Relaxed crystal structures

GaAs (P63mc), relaxed in LDA:
{"group": "P6_3mc", "cell": {"a": 3.955, "c": 12.978}, "sites": [["Ga", "2a", 0, 0, 0], ["Ga", "2b", "1/3", "2/3", 0.2495], ["As", "2a", 0, 0, 0.1866], ["As", "2b", "1/3", "2/3", 0.4374]]}

GaSb (P63mc), relaxed in r2SCAN:
{"group": "P6_3mc", "cell": {"a": 4.329, "c": 14.2}, "sites": [["Ga", "2a", 0, 0, 0], ["Ga", "2b", "1/3", "2/3", 0.2493], ["Sb", "2a", 0, 0, 0.1865], ["Sb", "2b", "1/3", "2/3", 0.4373]]}

GaAs (P63mc), relaxed in r2SCAN:
{"group": "P6_3mc", "cell": {"a": 4.003, "c": 19.667}, "sites": [["Ga", "2a", 0, 0, 0], ["Ga", "2b", "1/3", "2/3", 0.1672], ["Ga", "2b", "1/3", "2/3", 0.8334], ["As", "2a", 0, 0, 0.1254], ["As", "2b", "1/3", "2/3", 0.2918], ["As", "2b", "1/3", "2/3", 0.9581]]}
